Relaxed surfaces of AlAuCu3 (P213)

Miller indices refer to the conventional cell with roughly a = 6.4 Å. A slab's termination, or an adsorbate's site, needn't be the most stable one. Unless it was free, the lattice is the bulk crystal's, which may come from another functional.

A (111) slab (12 Al, 12 Au and 36 Cu atoms), relaxed in r2SCAN with the first 31 atoms held:
60
Lattice="9.1968 0 0 4.5984 7.9647 0 0 0 24.9276" pbc="T T F"
Cu 7.861 0.405 6.182
Cu 1.019 0.954 6.182
Cu 4.915 6.605 6.182
Al 8.735 2.898 6.384
Al 11.516 6.115 6.384
Al 7.339 6.916 6.384
Au 9.197 5.31 6.73
Cu 11.035 3.36 7.279
Cu 6.59 4.693 7.279
Cu 9.966 7.876 7.279
Al 4.598 2.655 7.353
Au 2.93 0.971 7.826
Au 6.891 2.052 7.826
Au 3.975 4.942 7.826
Cu 9.551 1.607 8.55
Cu 5.813 6.854 8.55
Cu 12.226 7.468 8.55
Cu 8.479 3.955 9.001
Cu 10.729 5.365 9.001
Cu 8.383 6.609 9.001
Cu 4.964 1.155 9.615
Cu 3.117 3.088 9.615
Cu 5.714 3.721 9.615
Al 2.299 0.756 10.24
Al 7.392 1.613 10.24
Al 4.104 5.595 10.24
Au 0 0 10.718
Cu 9.903 2.64 10.881
Cu 6.532 6.033 10.881
Cu 11.155 7.256 10.881
Al 9.197 5.31 11.048
Au 7.444 3.643 11.61
Au 11.517 4.625 11.61
Au 8.63 7.661 11.61
Cu 5.984 1.326 12.335
Cu 2.754 2.119 12.335
Cu 5.057 4.52 12.335
Cu 8.492 1.352 12.917
Cu 12.977 6.678 12.917
Cu 6.122 7.9 12.917
Cu 9.593 3.748 13.341
Cu 7.646 5.748 13.341
Cu 10.351 6.434 13.341
Al 3.985 0.248 13.981
Al 6.989 3.327 13.981
Al 2.821 4.389 13.981
Au 4.598 2.655 14.167
Cu 6.526 0.701 14.842
Cu 1.942 1.963 14.842
Cu 5.327 5.301 14.842
Al 0 0 14.996
Au 8.61 2.367 15.604
Au 12.039 6.273 15.604
Au 6.941 7.289 15.604
Cu 10.278 4.325 15.74
Cu 7.803 4.866 15.74
Cu 9.509 6.739 15.74
Cu 4.172 1.194 16.266
Cu 6.077 3.016 16.266
Cu 3.546 3.755 16.266

A (111) slab with C added as an adsorbate (12 Al, 12 Au, 1 C and 36 Cu atoms), relaxed in r2SCAN with the first 29 atoms held:
61
Lattice="9.1968 0 0 4.5984 7.9647 0 0 0 24.9276" pbc="T T F"
Cu 4.13 1.15 6.124
Cu 6.136 3.002 6.124
Cu 3.529 3.813 6.124
Cu 10.274 4.327 6.698
Cu 7.807 4.868 6.698
Cu 9.509 6.734 6.698
Au 8.617 2.355 6.892
Au 12.045 6.285 6.892
Au 6.928 7.289 6.892
Al 0 0 7.575
Cu 6.539 0.703 7.668
Cu 1.938 1.95 7.668
Cu 5.319 5.311 7.668
Au 4.598 2.655 8.113
Al 4.025 0.252 8.457
Al 6.966 3.36 8.457
Al 2.804 4.352 8.457
Cu 9.565 3.761 9.091
Cu 7.672 5.765 9.091
Cu 10.354 6.403 9.091
Cu 1.593 0.024 9.615
Cu 8.379 1.367 9.615
Cu 3.823 6.573 9.615
Cu 5.782 1.578 10.212
Cu 3.075 2.168 10.212
Cu 4.939 4.218 10.212
Au 7.439 3.67 10.826
Au 11.496 4.607 10.826
Au 8.656 7.652 10.826
Al 9.205 5.311 11.409
Cu 9.925 2.632 11.508
Cu 11.157 7.261 11.522
Cu 6.546 6.016 11.595
Au 4.604 7.955 11.697
Al 2.323 0.748 12.223
Al 7.406 1.628 12.238
Al 4.066 5.595 12.252
Cu 4.983 1.158 12.794
Cu 3.123 3.089 12.808
Cu 5.706 3.744 12.813
Cu 8.427 3.925 13.35
Cu 10.749 5.357 13.445
Cu 8.454 6.628 13.426
Cu 9.58 1.618 13.846
Cu 5.768 6.882 13.893
Cu 12.102 7.501 13.888
Au 2.892 0.991 14.654
Au 6.931 2.094 14.665
Au 3.955 5.012 14.697
Al 4.596 2.663 15.025
Cu 11.103 3.343 15.15
Cu 9.891 7.909 15.147
Cu 6.487 4.597 15.355
Au 9.111 4.959 15.642
C 5.762 6.357 15.831
Cu 0.817 0.353 16.049
Al 7.656 6.881 16.006
Al 8.906 2.541 16.149
Al 11.247 6.026 16.074
Cu 7.562 0.325 16.36
Cu 4.247 6.371 16.942

A (111) slab with C added as an adsorbate (12 Al, 12 Au, 1 C and 36 Cu atoms), relaxed in r2SCAN with the first 31 atoms held:
61
Lattice="9.1968 0 0 4.5984 7.9647 0 0 0 24.9276" pbc="T T F"
Cu 7.861 0.405 6.182
Cu 1.019 0.954 6.182
Cu 4.915 6.605 6.182
Al 8.735 2.898 6.384
Al 11.516 6.115 6.384
Al 7.339 6.916 6.384
Au 9.197 5.31 6.73
Cu 11.035 3.36 7.279
Cu 6.59 4.693 7.279
Cu 9.966 7.876 7.279
Al 4.598 2.655 7.353
Au 2.93 0.971 7.826
Au 6.891 2.052 7.826
Au 3.975 4.942 7.826
Cu 9.551 1.607 8.55
Cu 5.813 6.854 8.55
Cu 12.226 7.468 8.55
Cu 8.479 3.955 9.001
Cu 10.729 5.365 9.001
Cu 8.383 6.609 9.001
Cu 4.964 1.155 9.615
Cu 3.117 3.088 9.615
Cu 5.714 3.721 9.615
Al 2.299 0.756 10.24
Al 7.392 1.613 10.24
Al 4.104 5.595 10.24
Au 0 0 10.718
Cu 9.903 2.64 10.881
Cu 6.532 6.033 10.881
Cu 11.155 7.256 10.881
Al 9.197 5.31 11.048
Au 7.438 3.65 11.588
Au 11.511 4.624 11.641
Au 8.644 7.659 11.623
Cu 2.921 2.145 12.234
Cu 5.963 1.384 12.294
Cu 5.026 4.452 12.284
Cu 8.559 1.441 12.899
Cu 12.981 6.637 12.868
Cu 6.137 7.95 12.863
Cu 7.587 5.783 13.294
Cu 9.515 3.893 13.363
Cu 10.318 6.425 13.367
Al 3.992 0.285 14.011
Al 6.996 3.372 13.966
Al 2.787 4.34 14.043
Au 4.648 2.674 14.195
Cu 1.692 1.917 14.543
Cu 6.507 0.757 14.769
Cu 5.313 5.351 14.778
Al 9.157 0.003 14.906
Au 11.978 6.379 15.511
Au 8.509 2.365 15.646
Au 6.893 7.285 15.56
Cu 7.864 4.934 15.678
Cu 9.472 6.834 15.774
Cu 10.256 4.374 15.876
C 2.332 2.983 16.072
Cu 3.533 1.508 16.266
Cu 6.117 3.261 16.268
Cu 3.789 4.121 16.411

A (111) slab with C added as an adsorbate (12 Al, 12 Au, 1 C and 36 Cu atoms), relaxed in r2SCAN with the first 31 atoms held:
61
Lattice="9.1968 0 0 4.5984 7.9647 0 0 0 24.9276" pbc="T T F"
Cu 7.861 0.405 6.182
Cu 1.019 0.954 6.182
Cu 4.915 6.605 6.182
Al 8.735 2.898 6.384
Al 11.516 6.115 6.384
Al 7.339 6.916 6.384
Au 9.197 5.31 6.73
Cu 11.035 3.36 7.279
Cu 6.59 4.693 7.279
Cu 9.966 7.876 7.279
Al 4.598 2.655 7.353
Au 2.93 0.971 7.826
Au 6.891 2.052 7.826
Au 3.975 4.942 7.826
Cu 9.551 1.607 8.55
Cu 5.813 6.854 8.55
Cu 12.226 7.468 8.55
Cu 8.479 3.955 9.001
Cu 10.729 5.365 9.001
Cu 8.383 6.609 9.001
Cu 4.964 1.155 9.615
Cu 3.117 3.088 9.615
Cu 5.714 3.721 9.615
Al 2.299 0.756 10.24
Al 7.392 1.613 10.24
Al 4.104 5.595 10.24
Au 0 0 10.718
Cu 9.903 2.64 10.881
Cu 6.532 6.033 10.881
Cu 11.155 7.256 10.881
Al 9.197 5.31 11.048
Au 7.437 3.636 11.646
Au 8.595 7.702 11.733
Au 11.579 4.565 11.774
Au 4.633 2.594 11.919
Cu 2.185 1.894 12.616
Cu 5.165 5.061 12.633
Cu 6.472 0.912 12.702
Cu 12.715 6.898 12.909
Cu 8.898 1.432 12.98
Cu 6.026 7.504 12.956
Cu 10.285 6.442 13.254
Cu 9.611 3.793 13.382
Cu 7.741 5.647 13.378
Al 6.503 3.223 13.899
Al 4.118 0.824 14.056
Al 3.375 3.705 14.063
Cu 6.402 0.434 15.129
Cu 1.686 1.835 15.092
Cu 5.226 5.185 15.108
Al 13.643 7.824 15.101
Au 11.91 5.976 15.335
Au 8.27 2.245 15.492
Cu 9.345 6.443 15.472
Au 6.874 7.19 15.454
C 3.63 2.191 15.571
Cu 10.079 4.143 15.72
Cu 7.59 4.68 15.666
Cu 5.534 2.744 15.99
Cu 4.227 0.627 16.481
Cu 3.221 3.784 16.494

A (111) slab (12 Al, 12 Au and 36 Cu atoms), relaxed in r2SCAN with the first 29 atoms held:
60
Lattice="9.1968 0 0 4.5984 7.9647 0 0 0 24.9276" pbc="T T F"
Cu 4.13 1.15 6.124
Cu 6.136 3.002 6.124
Cu 3.529 3.813 6.124
Cu 10.274 4.327 6.698
Cu 7.807 4.868 6.698
Cu 9.509 6.734 6.698
Au 8.617 2.355 6.892
Au 12.045 6.285 6.892
Au 6.928 7.289 6.892
Al 0 0 7.575
Cu 6.539 0.703 7.668
Cu 1.938 1.95 7.668
Cu 5.319 5.311 7.668
Au 4.598 2.655 8.113
Al 4.025 0.252 8.457
Al 6.966 3.36 8.457
Al 2.804 4.352 8.457
Cu 9.565 3.761 9.091
Cu 7.672 5.765 9.091
Cu 10.354 6.403 9.091
Cu 1.593 0.024 9.615
Cu 8.379 1.367 9.615
Cu 3.823 6.573 9.615
Cu 5.782 1.578 10.212
Cu 3.075 2.168 10.212
Cu 4.939 4.218 10.212
Au 7.439 3.67 10.826
Au 11.496 4.607 10.826
Au 8.656 7.652 10.826
Al 9.197 5.31 11.432
Cu 9.91 2.649 11.552
Cu 6.536 6.023 11.551
Cu 11.145 7.258 11.551
Au 0 0 11.683
Al 2.311 0.735 12.227
Al 7.405 1.634 12.226
Al 4.08 5.596 12.226
Cu 4.992 1.144 12.801
Cu 3.095 3.07 12.801
Cu 5.71 3.75 12.801
Cu 8.487 3.951 13.452
Cu 10.73 5.374 13.451
Cu 8.375 6.605 13.452
Cu 9.559 1.602 13.884
Cu 5.806 6.852 13.884
Cu 12.228 7.477 13.884
Au 2.938 0.967 14.625
Au 6.894 2.061 14.625
Au 3.968 4.94 14.625
Al 4.6 2.656 15.051
Cu 11.035 3.356 15.16
Cu 6.587 4.697 15.159
Cu 9.972 7.879 15.16
Au 9.199 5.311 15.728
Al 8.742 2.898 16.058
Al 11.516 6.122 16.059
Al 7.337 6.913 16.058
Cu 7.865 0.41 16.26
Cu 1.023 0.951 16.26
Cu 4.912 6.605 16.262

A (111) slab with CO added as an adsorbate (12 Al, 12 Au, 1 C, 36 Cu and 1 O atoms), relaxed in r2SCAN with the first 31 atoms held:
62
Lattice="9.1968 0 0 4.5984 7.9647 0 0 0 24.9276" pbc="T T F"
Cu 7.861 0.405 6.182
Cu 1.019 0.954 6.182
Cu 4.915 6.605 6.182
Al 8.735 2.898 6.384
Al 11.516 6.115 6.384
Al 7.339 6.916 6.384
Au 9.197 5.31 6.73
Cu 11.035 3.36 7.279
Cu 6.59 4.693 7.279
Cu 9.966 7.876 7.279
Al 4.598 2.655 7.353
Au 2.93 0.971 7.826
Au 6.891 2.052 7.826
Au 3.975 4.942 7.826
Cu 9.551 1.607 8.55
Cu 5.813 6.854 8.55
Cu 12.226 7.468 8.55
Cu 8.479 3.955 9.001
Cu 10.729 5.365 9.001
Cu 8.383 6.609 9.001
Cu 4.964 1.155 9.615
Cu 3.117 3.088 9.615
Cu 5.714 3.721 9.615
Al 2.299 0.756 10.24
Al 7.392 1.613 10.24
Al 4.104 5.595 10.24
Au 0 0 10.718
Cu 9.903 2.64 10.881
Cu 6.532 6.033 10.881
Cu 11.155 7.256 10.881
Al 9.197 5.31 11.048
Au 7.45 3.646 11.603
Au 11.517 4.626 11.632
Au 8.633 7.653 11.605
Cu 5.923 1.389 12.313
Cu 2.859 2.141 12.269
Cu 5.04 4.444 12.292
Cu 8.447 1.332 12.908
Cu 13.015 6.645 12.895
Cu 6.131 7.958 12.898
Cu 9.573 3.762 13.341
Cu 7.631 5.76 13.335
Cu 10.37 6.444 13.33
Al 3.992 0.26 13.968
Al 6.974 3.329 13.967
Al 2.818 4.38 14.016
Au 4.584 2.669 14.219
Cu 1.944 1.948 14.783
Cu 5.325 5.284 14.822
Cu 6.517 0.694 14.851
Al 4.601 7.947 14.984
Au 8.624 2.349 15.569
Au 12.049 6.269 15.605
Au 6.942 7.281 15.584
Cu 10.266 4.322 15.744
Cu 7.811 4.857 15.72
Cu 9.51 6.715 15.715
Cu 4.233 1.124 16.268
Cu 6.135 2.979 16.264
Cu 3.502 3.697 16.381
C 3.527 3.42 18.184
O 3.492 3.282 19.313

A (111) slab with CO added as an adsorbate (12 Al, 12 Au, 1 C, 36 Cu and 1 O atoms), relaxed in r2SCAN with the first 29 atoms held:
62
Lattice="9.1968 0 0 4.5984 7.9647 0 0 0 24.9276" pbc="T T F"
Cu 4.13 1.15 6.124
Cu 6.136 3.002 6.124
Cu 3.529 3.813 6.124
Cu 10.274 4.327 6.698
Cu 7.807 4.868 6.698
Cu 9.509 6.734 6.698
Au 8.617 2.355 6.892
Au 12.045 6.285 6.892
Au 6.928 7.289 6.892
Al 0 0 7.575
Cu 6.539 0.703 7.668
Cu 1.938 1.95 7.668
Cu 5.319 5.311 7.668
Au 4.598 2.655 8.113
Al 4.025 0.252 8.457
Al 6.966 3.36 8.457
Al 2.804 4.352 8.457
Cu 9.565 3.761 9.091
Cu 7.672 5.765 9.091
Cu 10.354 6.403 9.091
Cu 1.593 0.024 9.615
Cu 8.379 1.367 9.615
Cu 3.823 6.573 9.615
Cu 5.782 1.578 10.212
Cu 3.075 2.168 10.212
Cu 4.939 4.218 10.212
Au 7.439 3.67 10.826
Au 11.496 4.607 10.826
Au 8.656 7.652 10.826
Al 9.195 5.307 11.421
Cu 6.527 6.032 11.513
Cu 11.145 7.268 11.514
Cu 9.91 2.662 11.637
Au 9.196 0.023 11.703
Al 2.311 0.744 12.218
Al 7.401 1.648 12.242
Al 4.076 5.612 12.213
Cu 4.978 1.145 12.808
Cu 3.124 3.077 12.78
Cu 5.712 3.78 12.797
Cu 10.727 5.38 13.426
Cu 8.389 6.631 13.43
Cu 8.494 3.946 13.456
Cu 5.84 6.809 13.842
Cu 12.164 7.49 13.836
Cu 9.507 1.483 14.039
Au 2.866 0.984 14.626
Au 6.84 2.093 14.627
Au 3.968 4.955 14.615
Al 4.544 2.661 15.055
Cu 11.022 3.393 15.093
Cu 6.589 4.711 15.164
Cu 9.931 7.91 15.151
Au 9.221 5.345 15.714
Al 8.721 2.953 15.999
Al 11.527 6.175 16.017
Al 7.365 6.925 16.039
Cu 7.944 0.445 16.151
Cu 4.958 6.665 16.177
Cu 1.121 1.068 16.535
C 1.518 1.542 18.259
O 1.697 1.791 19.356

A (110) slab (8 Al, 8 Au and 24 Cu atoms), relaxed in r2SCAN with the first 18 atoms held:
40
Lattice="6.5031 0 0 0 9.1968 0 0 0 22.7528" pbc="T T F"
Cu 4.058 8.081 9.521
Cu 3.541 1.482 9.886
Cu 4.54 5.374 9.861
Au 6.12 0.541 10.227
Al 1.976 6.403 10.227
Al 1.276 2.299 10.722
Au 0.383 4.598 10.768
Cu 6.213 7.238 11.044
Cu 1.963 8.831 11.002
Cu 2.962 4.258 11.708
Cu 5.215 2.665 11.751
Al 4.528 0 12.031
Au 3.634 6.898 11.985
Au 2.869 1.758 12.526
Al 5.227 5.093 12.526
Cu 0.29 0.818 12.867
Cu 1.288 6.122 12.892
Cu 0.807 3.415 13.232
Au 3.822 2.283 7.478
Al 4.64 4.66 7.456
Cu 3.142 8.934 7.5
Cu 5.22 7.186 7.566
Al 5.579 0.469 7.729
Au 2.751 6.338 7.838
Cu 0.29 5.504 8.342
Cu 1.475 1.368 8.387
Cu 0.889 8.054 8.559
Cu 6.024 2.982 8.815
Cu 2.385 3.89 9.01
Cu 5.637 7.606 13.743
Cu 2.773 8.514 13.938
Cu 4.14 3.442 14.194
Cu 4.727 0.931 14.366
Cu 3.541 5.992 14.41
Au 6.003 5.158 14.914
Al 2.328 1.83 15.023
Cu 1.968 4.31 15.187
Au 0.57 0.017 15.275
Cu 6.394 2.562 15.253
Al 1.388 6.836 15.297

A (110) slab with C added as an adsorbate (8 Al, 8 Au, 1 C and 24 Cu atoms), relaxed in r2SCAN with the first 20 atoms held:
41
Lattice="6.5031 0 0 0 9.1968 0 0 0 22.7528" pbc="T T F"
Au 3.822 2.283 6.228
Al 4.64 4.66 6.206
Cu 5.22 7.186 6.316
Cu 3.142 8.934 6.25
Al 5.579 0.469 6.479
Au 2.751 6.338 6.588
Cu 1.475 1.368 7.137
Cu 0.29 5.504 7.092
Cu 0.889 8.054 7.309
Cu 6.024 2.982 7.565
Cu 2.385 3.89 7.76
Cu 4.058 8.081 8.271
Cu 3.541 1.482 8.636
Cu 4.54 5.374 8.611
Au 6.12 0.541 8.977
Al 1.976 6.403 8.977
Al 1.276 2.299 9.472
Au 0.383 4.598 9.518
Cu 6.213 7.238 9.794
Cu 1.963 8.831 9.752
Cu 3.028 4.222 10.332
Cu 5.178 2.694 10.491
Au 3.665 6.858 10.681
Al 4.484 9.187 10.731
Au 2.829 1.744 11.334
Al 5.316 5.125 11.392
Cu 0.271 0.816 11.545
Cu 1.234 6.154 11.594
Cu 0.814 3.391 11.845
Cu 5.602 7.609 12.435
Cu 2.357 8.489 12.402
Cu 3.738 3.784 12.813
Cu 4.501 0.595 13.151
Cu 3.296 6.227 13.166
Al 2.029 2.017 13.845
Cu 5.894 2.643 13.836
Cu 1.579 4.514 13.823
C 3.992 2.245 13.932
Au 5.656 5.317 13.862
Au 0.406 0.132 14.026
Al 1.105 6.939 14.021

A (110) slab with C added as an adsorbate (8 Al, 8 Au, 1 C and 24 Cu atoms), relaxed in r2SCAN with the first 20 atoms held:
41
Lattice="6.5031 0 0 0 9.1968 0 0 0 22.7528" pbc="T T F"
Au 3.822 2.283 6.228
Al 4.64 4.66 6.206
Cu 5.22 7.186 6.316
Cu 3.142 8.934 6.25
Al 5.579 0.469 6.479
Au 2.751 6.338 6.588
Cu 1.475 1.368 7.137
Cu 0.29 5.504 7.092
Cu 0.889 8.054 7.309
Cu 6.024 2.982 7.565
Cu 2.385 3.89 7.76
Cu 4.058 8.081 8.271
Cu 3.541 1.482 8.636
Cu 4.54 5.374 8.611
Au 6.12 0.541 8.977
Al 1.976 6.403 8.977
Al 1.276 2.299 9.472
Au 0.383 4.598 9.518
Cu 6.213 7.238 9.794
Cu 1.963 8.831 9.752
Cu 3.012 4.193 10.184
Cu 5.101 2.716 10.284
Al 4.412 0.13 10.712
Au 3.6 6.923 10.763
Al 5.206 5.071 11.408
Cu 0.384 0.734 11.518
Au 2.794 1.841 11.627
Cu 1.205 5.917 11.626
Cu 0.655 3.409 11.843
Cu 5.775 7.629 12.118
Cu 3.047 4.342 12.645
Cu 5.176 2.061 12.748
Cu 1.895 8.011 12.712
Cu 3.98 9.121 13.145
C 2.029 6.088 13.472
Cu 3.916 6.577 13.49
Al 1.308 2.026 13.778
Au 5.39 4.375 13.862
Al 0.17 6.585 14.135
Au 6.416 9.184 14.061
Cu 1.408 4.407 14.321

A (110) slab with C added as an adsorbate (8 Al, 8 Au, 1 C and 24 Cu atoms), relaxed in r2SCAN with the first 20 atoms held:
41
Lattice="6.5031 0 0 0 9.1968 0 0 0 22.7528" pbc="T T F"
Au 3.822 2.283 6.228
Al 4.64 4.66 6.206
Cu 5.22 7.186 6.316
Cu 3.142 8.934 6.25
Al 5.579 0.469 6.479
Au 2.751 6.338 6.588
Cu 1.475 1.368 7.137
Cu 0.29 5.504 7.092
Cu 0.889 8.054 7.309
Cu 6.024 2.982 7.565
Cu 2.385 3.89 7.76
Cu 4.058 8.081 8.271
Cu 3.541 1.482 8.636
Cu 4.54 5.374 8.611
Au 6.12 0.541 8.977
Al 1.976 6.403 8.977
Al 1.276 2.299 9.472
Au 0.383 4.598 9.518
Cu 6.213 7.238 9.794
Cu 1.963 8.831 9.752
Cu 3.045 4.196 10.203
Cu 5.22 2.7 10.564
Al 4.451 9.166 10.694
Au 3.647 6.811 10.755
Au 2.871 1.784 11.325
Cu 0.288 0.728 11.461
Al 5.388 5.15 11.45
Cu 1.237 6.179 11.634
Cu 0.806 3.32 11.922
Cu 5.655 7.712 12.395
Cu 2.46 8.581 12.442
Cu 3.537 4.044 12.626
Cu 4.618 0.666 13.1
Cu 3.164 6.353 13.316
Cu 5.446 2.875 13.739
Al 2.749 2.105 13.921
C 0.849 2.741 13.864
Au 5.516 5.523 13.935
Au 0.597 0.482 13.961
Cu 1.473 4.595 13.97
Al 0.982 7.167 14.021

A (110) slab with CO added as an adsorbate (8 Al, 8 Au, 1 C, 24 Cu and 1 O atoms), relaxed in r2SCAN with the first 20 atoms held:
42
Lattice="6.5031 0 0 0 9.1968 0 0 0 22.7528" pbc="T T F"
Au 3.822 2.283 6.228
Al 4.64 4.66 6.206
Cu 5.22 7.186 6.316
Cu 3.142 8.934 6.25
Al 5.579 0.469 6.479
Au 2.751 6.338 6.588
Cu 1.475 1.368 7.137
Cu 0.29 5.504 7.092
Cu 0.889 8.054 7.309
Cu 6.024 2.982 7.565
Cu 2.385 3.89 7.76
Cu 4.058 8.081 8.271
Cu 3.541 1.482 8.636
Cu 4.54 5.374 8.611
Au 6.12 0.541 8.977
Al 1.976 6.403 8.977
Al 1.276 2.299 9.472
Au 0.383 4.598 9.518
Cu 6.213 7.238 9.794
Cu 1.963 8.831 9.752
Cu 5.126 2.724 10.324
Cu 2.964 4.287 10.41
Au 3.623 6.947 10.713
Al 4.516 0.045 10.754
Au 2.85 1.807 11.319
Al 5.243 5.153 11.293
Cu 0.381 0.694 11.478
Cu 1.263 6.083 11.552
Cu 0.511 3.215 11.935
Cu 5.656 7.723 12.497
Cu 3.053 8.631 12.82
Cu 4.274 3.511 12.887
Cu 4.934 1.113 13.005
Cu 3.655 6.121 13.158
Cu 2.025 4.393 13.563
Au 6.093 5.287 13.639
Al 2.453 1.966 13.797
Au 0.723 0.155 13.944
Al 1.465 6.966 13.887
Cu 0.03 2.742 14.283
C 5.889 2.694 16.008
O 5.484 2.629 17.067

A (110) slab (8 Al, 8 Au and 24 Cu atoms), relaxed in r2SCAN with the first 20 atoms held:
40
Lattice="6.5031 0 0 0 9.1968 0 0 0 22.7528" pbc="T T F"
Au 3.822 2.283 6.228
Al 4.64 4.66 6.206
Cu 5.22 7.186 6.316
Cu 3.142 8.934 6.25
Al 5.579 0.469 6.479
Au 2.751 6.338 6.588
Cu 1.475 1.368 7.137
Cu 0.29 5.504 7.092
Cu 0.889 8.054 7.309
Cu 6.024 2.982 7.565
Cu 2.385 3.89 7.76
Cu 4.058 8.081 8.271
Cu 3.541 1.482 8.636
Cu 4.54 5.374 8.611
Au 6.12 0.541 8.977
Al 1.976 6.403 8.977
Al 1.276 2.299 9.472
Au 0.383 4.598 9.518
Cu 6.213 7.238 9.794
Cu 1.963 8.831 9.752
Cu 3.015 4.224 10.373
Cu 5.197 2.67 10.486
Au 3.645 6.886 10.699
Al 4.545 9.184 10.769
Au 2.858 1.724 11.308
Al 5.256 5.087 11.342
Cu 0.312 0.872 11.558
Cu 1.254 6.116 11.586
Cu 0.852 3.43 11.814
Cu 5.594 7.586 12.514
Cu 2.821 8.478 12.701
Cu 4.13 3.424 12.948
Cu 4.743 0.912 13.101
Cu 3.518 5.977 13.126
Au 5.979 5.139 13.713
Al 2.345 1.809 13.799
Cu 6.429 2.559 13.87
Cu 1.937 4.283 13.856
Au 0.586 0.007 13.964
Al 1.362 6.819 14
